Relaxed crystal structures

TiTa3N6 (P21/m), relaxed in r2SCAN:
{"group": "P2_1/m", "cell": {"a": 8.409, "b": 3.054, "c": 8.628, "beta": 107.81}, "sites": [["Ti", "2e", 0.0464, 0.25, 0.1839], ["Ta", "2e", 0.1657, 0.25, 0.5801], ["Ta", "2e", 0.4236, 0.25, 0.3251], ["Ta", "2e", 0.6891, 0.25, 0.016], ["N", "2e", 0.1168, 0.25, 0.9642], ["N", "2e", 0.402, 0.25, 0.567], ["N", "2e", 0.473, 0.25, 0.1101], ["N", "2e", 0.7416, 0.25, 0.7717], ["N", "2e", 0.8053, 0.25, 0.2535], ["N", "2e", 0.9184, 0.25, 0.5911]]}

HfNb3N6 (P21/m), relaxed in r2SCAN:
{"group": "P2_1/m", "cell": {"a": 8.569, "b": 3.076, "c": 8.723, "beta": 108.27}, "sites": [["Hf", "2e", 0.0506, 0.25, 0.1915], ["Nb", "2e", 0.1684, 0.25, 0.5819], ["Nb", "2e", 0.4339, 0.25, 0.3257], ["Nb", "2e", 0.6855, 0.25, 0.0168], ["N", "2e", 0.1214, 0.25, 0.9629], ["N", "2e", 0.3973, 0.25, 0.5622], ["N", "2e", 0.4721, 0.25, 0.1092], ["N", "2e", 0.7361, 0.25, 0.7677], ["N", "2e", 0.8014, 0.25, 0.2543], ["N", "2e", 0.9211, 0.25, 0.5934]]}

ZrNb3N6 (P21/m), relaxed in r2SCAN:
{"group": "P2_1/m", "cell": {"a": 8.577, "b": 3.086, "c": 8.743, "beta": 108.18}, "sites": [["Zr", "2e", 0.0512, 0.25, 0.1924], ["Nb", "2e", 0.1679, 0.25, 0.5824], ["Nb", "2e", 0.4357, 0.25, 0.3257], ["Nb", "2e", 0.6851, 0.25, 0.0161], ["N", "2e", 0.1247, 0.25, 0.9637], ["N", "2e", 0.3968, 0.25, 0.5615], ["N", "2e", 0.4729, 0.25, 0.109], ["N", "2e", 0.7322, 0.25, 0.7661], ["N", "2e", 0.8001, 0.25, 0.2543], ["N", "2e", 0.9206, 0.25, 0.5916]]}

TiNb3N6 (P21/m), relaxed in r2SCAN:
{"group": "P2_1/m", "cell": {"a": 8.441, "b": 3.051, "c": 8.623, "beta": 108.09}, "sites": [["Ti", "2e", 0.0462, 0.25, 0.1842], ["Nb", "2e", 0.1668, 0.25, 0.5791], ["Nb", "2e", 0.4231, 0.25, 0.3248], ["Nb", "2e", 0.6893, 0.25, 0.0171], ["N", "2e", 0.1137, 0.25, 0.9635], ["N", "2e", 0.4015, 0.25, 0.567], ["N", "2e", 0.4716, 0.25, 0.1099], ["N", "2e", 0.7447, 0.25, 0.7715], ["N", "2e", 0.8066, 0.25, 0.2529], ["N", "2e", 0.9191, 0.25, 0.5936]]}
